Relaxed structures from a DFT study of interstitial Ni at the As core of the 30° Shockley partial in GaAs (F-43m)

They can include metastable forms and reference structures, such as a clean host or a free molecule. Learned potentials proposed many of the starting structures, and made any amorphous part.

The defect in the dipole's cell (As288Ga288Ni), relaxed in r2SCAN:
577
Lattice="21.4436 -19.6645 0.9696 20.3312 19.6645 -0.8532 0 0 16.0337" pbc="T T T"
As 12.494 9.407 -0.36
Ga 28.723 10.225 -0.286
As 17.197 6.135 -0.184
As 24.152 6.122 -0.152
Ga 19.518 6.943 -0.151
Ga 26.458 6.936 -0.206
As 19.489 9.395 -0.164
As 26.427 9.388 -0.21
Ga 14.829 10.216 -0.233
Ga 21.806 10.207 -0.158
As 14.855 12.676 -0.206
Ga 24.114 13.478 -0.151
As 21.916 2.851 -0.072
Ga 17.263 3.685 -0.118
Ga 24.22 3.67 -0.098
As 21.805 12.662 -0.122
Ga 17.187 13.488 -0.132
As 24.137 15.932 -0.075
Ga 15.223 0.414 0.048
Ga 22.029 0.399 0.045
As 17.251 15.943 -0.047
Ga 19.581 16.778 -0.019
As 12.977 -0.44 0.134
Ga 26.862 -2.858 0.236
Ga 12.987 -2.902 0.286
As 31.643 -3.586 0.394
Ga 10.728 -6.301 0.466
Ga 31.623 -6.067 0.495
As 10.756 -3.889 0.464
As 8.391 -7.005 0.597
Ga 6.101 -2.904 0.721
Ga 33.999 -2.807 0.86
As 6.155 -0.434 0.865
Ga 3.913 0.437 0.961
As 41.222 -0.423 1.099
Ga 38.933 0.412 1.16
As 4.2 2.884 1.19
Ga 6.549 3.696 1.228
As 34.162 -0.365 1.278
As 6.624 6.152 1.356
Ga 34.488 3.747 1.504
As 34.526 6.189 1.534
Ga 8.973 6.922 1.549
As 11.414 2.816 1.634
Ga 11.327 10.252 1.618
As 9.6 -0.67 1.676
As 32.189 2.995 1.674
As 13.682 6.121 1.722
Ga 29.909 6.996 1.671
As 29.892 9.436 1.693
Ga 13.763 3.662 1.817
Ga 27.68 3.678 1.849
As 27.623 6.135 1.79
Ga 16.014 6.942 1.804
As 15.999 9.399 1.785
As 22.961 9.388 1.842
Ga 18.325 10.212 1.838
Ga 25.271 10.2 1.804
As 25.26 12.652 1.835
As 18.436 2.857 1.91
As 25.383 2.855 1.91
Ga 20.748 3.671 1.92
As 20.681 6.123 1.861
Ga 22.994 6.936 1.852
As 18.339 12.668 1.874
Ga 20.659 13.487 1.893
As 23.221 -0.42 2.047
As 30.043 -0.409 1.954
Ga 25.522 0.403 2.008
As 20.709 15.943 1.977
Ga 23.024 16.777 1.958
As 16.283 -0.415 2.111
Ga 11.774 0.352 2.093
Ga 18.58 0.408 2.069
As 18.728 -16.789 2.208
Ga 21.04 -15.957 2.175
As 21.104 -13.502 2.249
As 21.044 -3.685 2.189
Ga 16.41 -2.868 2.215
Ga 23.357 -2.87 2.191
Ga 16.497 -12.669 2.31
Ga 23.424 -12.683 2.258
As 16.502 -10.219 2.333
As 23.448 -10.227 2.287
Ga 18.811 -9.405 2.289
Ga 25.773 -9.413 2.331
As 18.79 -6.953 2.272
As 25.767 -6.956 2.305
Ga 14.156 -6.156 2.349
Ga 21.101 -6.138 2.256
As 14.116 -3.702 2.302
As 28.052 -3.679 2.284
Ga 30.373 -2.821 2.32
Ga 28.093 -6.135 2.377
Ga 9.551 -3.037 2.409
Ga 32.17 0.655 2.376
As 30.448 -10.263 2.484
Ga 11.876 -9.439 2.464
As 11.861 -6.995 2.492
As 32.792 -6.936 2.535
Ni 9.476 1.474 2.535
Ga 7.231 -6.202 2.617
As 7.241 -3.756 2.678
Ga 35.134 -6.15 2.757
As 35.19 -3.692 2.842
Ga 7.389 0.424 2.808
Ga 37.545 -2.89 2.937
As 2.834 -0.422 2.974
Ga 0.549 0.42 3.034
As 37.789 -0.436 3.146
Ga 35.506 0.366 3.243
As 7.728 2.896 3.249
As 35.615 2.856 3.459
Ga 10.213 3.585 3.643
As 10.161 6.061 3.59
Ga 33.378 6.989 3.559
As 12.493 9.403 3.649
Ga 31.084 3.847 3.689
As 31.05 6.262 3.679
Ga 12.49 6.927 3.7
Ga 28.737 10.223 3.718
As 28.842 2.861 3.841
As 17.19 6.126 3.825
Ga 26.466 6.948 3.799
As 19.49 9.393 3.844
As 26.433 9.399 3.797
Ga 14.826 10.22 3.776
As 14.846 12.682 3.806
As 14.935 2.847 3.862
As 21.92 2.854 3.933
Ga 17.26 3.672 3.895
Ga 24.222 3.671 3.908
As 24.16 6.125 3.854
Ga 19.513 6.939 3.858
Ga 21.807 10.209 3.85
As 21.814 12.665 3.885
Ga 17.178 13.488 3.881
Ga 24.127 13.485 3.858
As 24.173 15.943 3.933
Ga 22.064 0.403 4.042
Ga 28.914 0.38 3.979
As 17.233 15.944 3.974
Ga 19.56 16.776 3.995
As 19.77 -0.417 4.063
As 26.629 -0.422 4.056
Ga 15.071 0.401 4.093
As 22.183 -16.783 4.173
Ga 17.576 -15.964 4.23
Ga 24.512 -15.951 4.182
As 17.579 -3.69 4.215
As 24.531 -3.691 4.219
Ga 19.88 -2.869 4.184
As 12.754 -0.445 4.21
As 17.638 -13.505 4.297
As 24.58 -13.497 4.266
Ga 19.948 -12.683 4.262
Ga 26.912 -12.685 4.328
As 19.965 -10.227 4.29
As 26.949 -10.223 4.35
Ga 15.349 -9.412 4.349
Ga 22.281 -9.41 4.288
As 15.328 -6.963 4.338
As 22.266 -6.956 4.269
Ga 17.632 -6.142 4.278
Ga 24.586 -6.144 4.293
Ga 12.951 -2.89 4.302
Ga 26.849 -2.866 4.252
As 13.049 -10.239 4.435
As 29.298 -6.934 4.407
As 31.659 -3.584 4.399
Ga 29.284 -9.408 4.458
Ga 10.672 -6.141 4.485
Ga 31.629 -6.066 4.5
As 10.643 -3.658 4.501
As 8.385 -6.993 4.604
Ga 6.157 -2.906 4.733
Ga 34.039 -2.845 4.853
As 6.37 -0.442 4.861
Ga 32.255 0.65 4.859
Ga 4.061 0.42 4.957
As 41.152 -0.424 5.128
Ga 38.864 0.415 5.201
As 4.248 2.877 5.203
As 34.379 -0.432 5.274
Ga 6.599 3.689 5.309
As 6.642 6.148 5.37
Ga 34.51 3.752 5.483
As 34.534 6.193 5.542
As 32.227 2.975 5.637
Ga 8.986 6.926 5.556
Ga 11.328 10.257 5.624
As 11.419 2.79 5.737
As 13.682 6.116 5.736
Ga 29.903 7.004 5.709
As 29.89 9.442 5.714
Ga 13.745 3.656 5.837
Ga 27.671 3.683 5.827
As 27.617 6.138 5.798
Ga 16.013 6.939 5.814
As 15.999 9.396 5.79
Ga 18.326 10.209 5.845
Ga 25.27 10.197 5.813
As 25.257 12.647 5.85
As 30.244 -0.351 5.947
As 18.443 2.857 5.918
As 25.376 2.855 5.919
Ga 20.754 3.671 5.927
As 20.683 6.123 5.868
Ga 22.995 6.935 5.857
As 22.961 9.387 5.85
As 18.342 12.665 5.879
Ga 20.662 13.486 5.897
Ga 18.602 0.408 6.043
Ga 25.485 0.402 6.046
As 20.713 15.942 5.976
Ga 23.027 16.781 5.955
As 16.314 -0.424 6.065
As 23.195 -0.423 6.074
As 18.714 -16.787 6.22
Ga 21.029 -15.955 6.186
As 21.041 -3.687 6.203
Ga 16.416 -2.876 6.21
Ga 23.352 -2.872 6.203
As 21.099 -13.5 6.259
Ga 16.503 -12.666 6.316
Ga 23.419 -12.676 6.27
As 16.503 -10.217 6.345
As 23.449 -10.22 6.296
Ga 18.811 -9.405 6.3
Ga 25.775 -9.405 6.341
As 18.788 -6.953 6.286
As 25.775 -6.947 6.313
Ga 14.164 -6.166 6.346
Ga 21.099 -6.139 6.267
As 14.125 -3.715 6.287
As 28.076 -3.659 6.287
Ga 30.401 -2.784 6.318
Ga 11.633 0.384 6.27
Ga 11.876 -9.445 6.439
As 11.866 -7.003 6.434
Ga 28.104 -6.121 6.383
As 30.452 -10.261 6.487
As 32.789 -6.932 6.545
Ga 7.229 -6.215 6.635
Ga 9.523 -3.005 6.624
As 7.226 -3.775 6.719
Ga 35.129 -6.147 6.776
As 35.174 -3.688 6.878
As 2.853 -0.416 6.928
Ga 37.525 -2.877 6.958
Ga 0.568 0.423 6.998
Ga 7.349 0.434 6.962
As 37.705 -0.418 7.201
As 9.519 -0.611 7.253
Ga 35.41 0.444 7.333
As 7.774 2.849 7.305
As 35.598 2.902 7.479
Ga 10.164 3.609 7.641
As 10.157 6.086 7.605
Ga 33.371 6.993 7.565
Ga 31.085 3.728 7.674
As 31.069 6.18 7.676
Ga 12.492 6.937 7.709
As 12.495 9.409 7.656
Ga 28.724 10.223 7.73
As 28.813 2.884 7.839
As 17.199 6.134 7.834
Ga 26.458 6.936 7.811
As 26.427 9.387 7.807
Ga 14.83 10.217 7.784
As 14.855 12.677 7.811
Ga 29.001 0.44 7.912
As 14.964 2.852 7.865
As 21.916 2.852 7.945
Ga 17.273 3.684 7.904
Ga 24.221 3.67 7.919
As 24.152 6.122 7.864
Ga 19.519 6.943 7.866
As 19.49 9.396 7.853
Ga 21.807 10.208 7.859
As 21.806 12.662 7.895
Ga 17.187 13.488 7.885
Ga 24.115 13.478 7.867
As 24.137 15.932 7.942
As 26.701 -0.41 8.032
As 17.249 15.944 7.971
Ga 19.579 16.778 7.999
As 19.731 -0.416 8.082
Ga 15.221 0.412 8.071
Ga 22.031 0.4 8.062
As 22.187 -16.782 8.172
Ga 17.576 -15.958 8.245
Ga 24.516 -15.952 8.18
As 17.565 -3.688 8.228
As 24.542 -3.684 8.224
Ga 19.869 -2.868 8.194
As 12.974 -0.458 8.157
As 17.637 -13.501 8.308
As 24.584 -13.497 8.268
Ga 19.947 -12.681 8.273
Ga 26.916 -12.686 8.336
As 19.968 -10.225 8.299
Ga 22.283 -9.408 8.297
As 22.272 -6.953 8.277
Ga 17.621 -6.141 8.288
Ga 24.592 -6.138 8.3
Ga 12.991 -2.919 8.304
Ga 26.861 -2.857 8.252
As 13.029 -10.222 8.443
As 26.949 -10.224 8.357
Ga 15.338 -9.414 8.359
As 15.315 -6.962 8.351
As 29.294 -6.936 8.416
As 31.643 -3.585 8.411
Ga 29.284 -9.41 8.464
Ga 10.731 -6.306 8.484
Ga 31.623 -6.066 8.51
As 10.759 -3.896 8.488
As 8.393 -7.008 8.613
Ga 6.1 -2.901 8.741
Ga 33.999 -2.807 8.877
As 6.138 -0.427 8.888
Ga 3.9 0.445 8.987
As 41.215 -0.423 9.12
Ga 38.928 0.413 9.179
As 4.218 2.888 9.217
As 34.161 -0.365 9.295
Ga 6.58 3.691 9.289
As 6.635 6.149 9.384
Ga 34.487 3.747 9.521
As 34.525 6.189 9.551
Ga 8.98 6.934 9.571
Ga 11.328 10.257 9.633
As 11.435 2.81 9.704
As 32.188 2.995 9.691
As 13.692 6.132 9.739
Ga 29.909 6.995 9.688
As 29.892 9.434 9.71
As 9.584 -0.62 9.782
Ga 13.751 3.676 9.821
As 27.622 6.134 9.806
Ga 16.02 6.948 9.823
As 16.002 9.403 9.801
Ga 25.272 10.202 9.821
As 18.441 2.857 9.931
As 25.384 2.855 9.927
Ga 20.752 3.672 9.939
Ga 27.681 3.678 9.866
As 20.683 6.124 9.879
Ga 22.995 6.937 9.869
As 22.963 9.39 9.859
Ga 18.328 10.214 9.855
As 18.34 12.67 9.891
As 25.264 12.653 9.852
Ga 20.66 13.488 9.91
As 30.042 -0.408 9.971
Ga 25.523 0.403 10.025
As 20.709 15.944 9.994
Ga 23.024 16.776 9.975
As 16.288 -0.417 10.128
As 23.223 -0.42 10.064
Ga 11.771 0.394 10.089
Ga 18.584 0.408 10.085
As 18.726 -16.788 10.224
Ga 21.037 -15.956 10.191
As 21.045 -3.685 10.206
Ga 16.414 -2.87 10.232
Ga 23.357 -2.87 10.207
As 21.103 -13.501 10.267
Ga 16.497 -12.669 10.327
Ga 23.422 -12.682 10.277
As 23.447 -10.225 10.304
Ga 18.81 -9.406 10.306
Ga 25.771 -9.41 10.348
As 18.79 -6.954 10.289
As 25.766 -6.954 10.322
Ga 21.102 -6.138 10.272
As 14.121 -3.707 10.321
As 28.052 -3.678 10.3
Ga 30.373 -2.821 10.337
As 16.502 -10.22 10.351
Ga 14.159 -6.16 10.367
Ga 28.092 -6.133 10.392
Ga 9.558 -3.011 10.419
Ga 32.169 0.655 10.393
As 30.448 -10.255 10.498
Ga 11.878 -9.444 10.48
As 11.865 -7.003 10.507
As 32.793 -6.932 10.551
Ga 7.235 -6.201 10.632
As 7.252 -3.756 10.689
Ga 35.135 -6.149 10.773
Ga 7.493 0.414 10.772
As 35.189 -3.691 10.859
Ga 37.545 -2.889 10.954
As 2.829 -0.424 10.994
Ga 0.545 0.422 11.053
As 37.786 -0.436 11.165
Ga 35.504 0.367 11.261
As 7.796 2.829 11.276
As 35.613 2.856 11.475
Ga 10.172 3.591 11.622
As 10.163 6.076 11.607
Ga 33.379 6.989 11.576
Ga 31.084 3.847 11.706
As 31.05 6.262 11.696
Ga 12.492 6.934 11.715
As 12.495 9.408 11.665
Ga 28.737 10.223 11.735
As 17.193 6.127 11.843
Ga 26.466 6.948 11.816
As 26.433 9.399 11.814
Ga 14.827 10.222 11.793
As 14.847 12.684 11.822
As 14.933 2.855 11.867
As 28.842 2.861 11.858
Ga 17.259 3.674 11.913
Ga 24.223 3.671 11.926
As 24.161 6.125 11.871
Ga 19.515 6.94 11.875
As 19.491 9.395 11.861
Ga 21.809 10.211 11.867
As 21.817 12.667 11.901
Ga 17.179 13.489 11.898
Ga 24.131 13.487 11.874
As 24.181 15.946 11.946
Ga 28.914 0.38 11.996
As 21.921 2.854 11.952
As 17.233 15.945 11.991
Ga 19.561 16.776 12.012
As 19.773 -0.418 12.08
As 26.629 -0.422 12.074
Ga 15.072 0.41 12.1
Ga 22.066 0.403 12.059
As 22.18 -16.781 12.187
Ga 17.573 -15.963 12.246
Ga 24.509 -15.95 12.197
As 17.581 -3.691 12.233
As 24.531 -3.69 12.236
Ga 19.882 -2.869 12.201
As 12.753 -0.437 12.203
As 17.637 -13.504 12.314
As 24.581 -13.495 12.283
Ga 19.946 -12.682 12.279
Ga 26.913 -12.681 12.346
As 19.964 -10.226 12.307
Ga 22.279 -9.409 12.304
As 22.265 -6.955 12.286
Ga 17.632 -6.143 12.295
Ga 24.585 -6.142 12.31
Ga 12.947 -2.887 12.314
Ga 26.85 -2.866 12.269
As 26.948 -10.22 12.365
Ga 15.349 -9.412 12.367
As 15.328 -6.963 12.357
As 29.297 -6.93 12.423
As 31.659 -3.583 12.416
As 13.05 -10.24 12.453
Ga 29.282 -9.401 12.473
Ga 10.675 -6.149 12.497
Ga 31.629 -6.065 12.517
As 10.645 -3.673 12.502
As 8.386 -6.994 12.62
Ga 6.168 -2.899 12.74
As 6.411 -0.436 12.842
Ga 34.039 -2.844 12.871
Ga 32.255 0.65 12.877
Ga 4.086 0.418 12.955
As 41.15 -0.424 13.146
Ga 38.863 0.415 13.219
As 4.243 2.875 13.214
As 34.378 -0.431 13.292
Ga 6.591 3.678 13.272
As 6.642 6.141 13.378
Ga 34.51 3.753 13.501
As 34.534 6.193 13.56
Ga 8.98 6.94 13.565
Ga 11.328 10.258 13.641
As 11.388 2.794 13.721
As 32.227 2.975 13.654
As 13.68 6.118 13.75
Ga 29.903 7.006 13.726
As 29.89 9.443 13.731
Ga 13.724 3.657 13.833
Ga 27.672 3.683 13.845
As 27.618 6.139 13.815
Ga 16.012 6.939 13.83
As 15.998 9.397 13.807
Ga 25.27 10.197 13.83
As 18.442 2.857 13.934
As 25.377 2.855 13.936
Ga 20.752 3.672 13.945
As 20.683 6.124 13.885
Ga 22.996 6.935 13.874
As 22.961 9.387 13.867
Ga 18.326 10.209 13.862
As 25.258 12.647 13.866
As 18.343 12.665 13.895
Ga 20.663 13.487 13.913
As 30.243 -0.351 13.965
As 20.717 15.943 13.991
Ga 23.032 16.781 13.968
As 16.312 -0.422 14.074
As 23.195 -0.422 14.092
Ga 18.601 0.408 14.057
Ga 25.485 0.402 14.064
As 18.711 -16.786 14.235
Ga 21.025 -15.954 14.2
As 21.041 -3.687 14.221
Ga 16.414 -2.873 14.225
Ga 23.352 -2.872 14.221
As 21.098 -13.499 14.275
Ga 16.503 -12.666 14.334
Ga 23.417 -12.674 14.284
As 23.448 -10.219 14.312
Ga 18.811 -9.404 14.318
As 18.788 -6.952 14.304
As 25.774 -6.944 14.329
Ga 21.099 -6.139 14.285
As 14.12 -3.706 14.303
As 28.076 -3.659 14.305
Ga 30.401 -2.784 14.335
Ga 11.646 0.393 14.261
As 16.503 -10.217 14.363
Ga 25.774 -9.401 14.356
Ga 14.162 -6.159 14.362
Ga 28.104 -6.12 14.4
As 30.448 -10.252 14.502
Ga 11.877 -9.443 14.457
As 11.866 -7.002 14.452
As 32.79 -6.932 14.563
Ga 7.229 -6.213 14.65
Ga 9.527 -3.014 14.615
As 7.227 -3.773 14.731
Ga 35.13 -6.146 14.793
As 35.175 -3.688 14.895
As 2.869 -0.417 14.931
Ga 37.525 -2.877 14.975
Ga 0.579 0.421 15.009
Ga 7.374 0.427 14.968
As 9.552 -0.621 15.198
As 37.705 -0.418 15.219
As 7.754 2.852 15.293
Ga 35.41 0.444 15.351
As 35.599 2.902 15.497
Ga 10.132 3.622 15.622
As 10.149 6.095 15.609
Ga 33.371 6.994 15.583
Ga 31.086 3.728 15.691
As 31.07 6.181 15.694
Ga 12.487 6.934 15.722
Ga 29.001 0.44 15.929
As 14.949 2.852 15.87
As 28.814 2.885 15.856
As 26.701 -0.41 16.05
As 19.728 -0.416 16.098
As 22.182 -16.783 16.183
Ga 24.507 -15.953 16.189
As 17.563 -3.685 16.244
As 24.542 -3.684 16.242
Ga 19.867 -2.867 16.211
Ga 17.577 -15.958 16.263
As 17.637 -13.501 16.325
As 24.582 -13.498 16.28
Ga 19.947 -12.682 16.29
Ga 26.914 -12.684 16.342
As 19.968 -10.226 16.316
Ga 22.284 -9.408 16.314
As 22.272 -6.953 16.294
Ga 17.62 -6.139 16.305
Ga 24.592 -6.138 16.318
As 26.948 -10.222 16.369
Ga 15.337 -9.411 16.376
As 15.313 -6.959 16.367
As 29.294 -6.936 16.434
As 13.028 -10.22 16.462
Ga 29.283 -9.41 16.483
